Relaxed point defects in Cu2In2SeS3 (C2)

Each is one defect in a periodic cell, named by the atoms that it adds and removes. Nearby atoms may have rearranged, and its site needn't be the most stable one. Unless it was free, the lattice is the bulk crystal's, which may come from another functional.

One interstitial Br atom (BrCu12In12S18Se6, charge -1), loosely relaxed in r2SCAN:
49
Lattice="-3.8115 8.3863 -5.008 3.8115 8.3863 5.008 4.9406 0 -10.0207" pbc="T T T"
Cu 1.765 8.311 -13.038
S 2.455 6.832 -11.432
S 2.441 12.607 -11.196
Se 4.901 4.361 -9.94
Se 4.889 15.403 -9.949
In 3.012 8.217 -9.47
In 3.003 2.691 -9.356
In 2.885 13.938 -8.992
S 1.124 9.675 -8.691
S 1.128 4.175 -8.553
Cu 5.842 11.069 -8.132
Cu 5.649 5.579 -7.927
S 3.72 6.791 -7.586
S 3.866 12.016 -7.596
S 3.707 1.18 -7.526
Cu -0.48 8.787 -7.37
Cu 1.772 11.173 -7.103
Cu 1.832 5.683 -6.945
S 6.364 9.701 -6.389
Se 2.312 14.842 -6.432
S 0.259 7.098 -5.944
In 4.229 8.508 -5.877
In 4.377 2.701 -5.667
In 4.427 13.637 -5.739
Se 2.457 4.297 -5.034
Se 2.437 10.136 -4.965
In 0.598 13.676 -4.489
In 0.593 2.685 -4.294
In 0.682 8.5 -4.003
S 4.619 7.108 -3.943
S -1.289 4.172 -3.689
S -1.43 9.744 -3.491
Br 2.44 15.139 -3.389
Cu 3.072 5.59 -3.083
Cu 3.124 11.252 -2.875
S 1.163 1.203 -2.373
S 1.253 6.758 -2.351
S 1.106 12.219 -2.424
Cu 5.465 8.581 -2.338
Cu -0.651 5.554 -1.981
Cu -0.825 11.201 -1.833
S 3.676 4.02 -1.495
S 3.813 9.731 -1.309
In 1.962 13.968 -0.762
In 1.818 2.678 -0.517
In 1.991 8.211 -0.503
Se 0.031 9.795 -0.009
S 2.555 6.792 1.42
Cu 3.131 8.245 3.09

One interstitial Br atom (BrCu12In12S18Se6, charge +1), loosely relaxed in r2SCAN:
49
Lattice="-3.8115 8.3863 -5.008 3.8115 8.3863 5.008 4.9406 0 -10.0207" pbc="T T T"
Br 1.219 9.628 -12.778
S 2.453 12.548 -11.36
S 2.574 6.707 -11.291
Se 4.964 4.25 -9.975
Se 4.846 9.93 -9.979
In 2.814 2.88 -9.499
In 2.977 8.266 -9.381
In 3.109 13.882 -9.365
S 1.058 9.695 -8.641
Cu 5.595 5.571 -8.014
Cu -0.708 8.361 -8.021
Cu 5.582 11.139 -7.982
S 3.693 6.749 -7.534
S 3.684 12.331 -7.516
S 2.785 1.641 -7.248
Cu 1.782 5.609 -7.066
Cu 1.794 11.139 -7.031
S -0.005 6.902 -6.429
S 6.32 9.689 -6.378
S 0.014 12.461 -6.359
In 4.421 8.235 -5.681
In 4.238 13.947 -5.721
In 4.296 2.919 -5.426
Se 2.542 9.888 -5.063
Se 2.315 4.466 -4.955
Se 2.365 15.573 -5.036
In 0.788 8.125 -4.426
In 0.515 13.88 -4.368
In 0.53 2.673 -4.346
S 4.922 6.844 -3.667
S -1.044 9.657 -3.654
S 4.74 12.641 -3.679
Cu -2.301 7.761 -3.245
Cu 3.054 11.193 -3.073
Cu 3.163 5.54 -2.944
S 1.231 1.157 -2.506
S 1.167 12.336 -2.538
S 1.268 6.717 -2.445
Cu -0.562 5.446 -1.998
Cu 5.215 8.295 -1.972
Cu -0.698 11.2 -1.941
S 3.599 9.768 -1.361
In 1.963 13.767 -0.687
In 1.929 2.618 -0.622
In 1.765 8.266 -0.57
Se 0.095 15.431 -0.06
S 2.428 6.922 1.415
S 2.424 12.467 1.389
Cu 3.161 8.378 3.009

One interstitial Br atom (BrCu12In12S18Se6, atomic moments summing to 0.9 μB), loosely relaxed in r2SCAN:
49
Lattice="-3.8115 8.3863 -5.008 3.8115 8.3863 5.008 4.9406 0 -10.0207" pbc="T T T"
Cu 1.847 8.412 -12.99
S 2.514 6.902 -11.401
S 2.541 12.525 -11.328
Se 4.946 9.887 -9.981
Se 4.696 15.565 -9.937
In 3.228 2.478 -9.552
In 2.976 8.257 -9.348
In 2.914 13.868 -9.268
S 1.089 9.856 -8.741
Cu -0.796 8.479 -8.176
Cu 5.847 5.412 -8.114
Cu 5.596 11.212 -8.043
Br 0.942 6.748 -7.856
S 4.105 6.733 -7.633
S 3.709 1.137 -7.523
S 3.728 12.382 -7.463
Cu 2.569 5.063 -7.373
Cu 1.823 11.209 -7.073
S 6.284 9.643 -6.535
S -0.016 12.427 -6.429
S -1.009 7.82 -5.93
In 4.368 2.759 -5.763
In 4.391 8.235 -5.68
In 4.442 13.871 -5.553
Se 2.399 15.503 -5.193
Se 2.453 4.394 -5.076
Se 2.459 9.872 -5.1
In 0.458 2.819 -4.551
In 0.626 13.795 -4.46
In 0.555 8.417 -4.155
S 5.097 12.171 -3.789
S 4.801 6.915 -3.621
S -1.353 9.885 -3.391
Cu 3.146 11.127 -3.119
Cu 3.073 5.538 -2.983
S 1.089 1.293 -2.708
S 1.219 6.75 -2.468
S 1.355 12.422 -2.503
Cu 5.559 8.419 -2.097
Cu -0.67 5.553 -1.991
Cu -0.526 11.301 -1.856
S 3.763 9.7 -1.451
In 1.974 2.469 -0.653
In 1.906 8.256 -0.587
In 1.702 14.015 -0.61
Se 0.107 4.214 -0.082
S 2.582 6.839 1.332
S 2.396 12.599 1.319
Cu 3.162 8.34 2.948
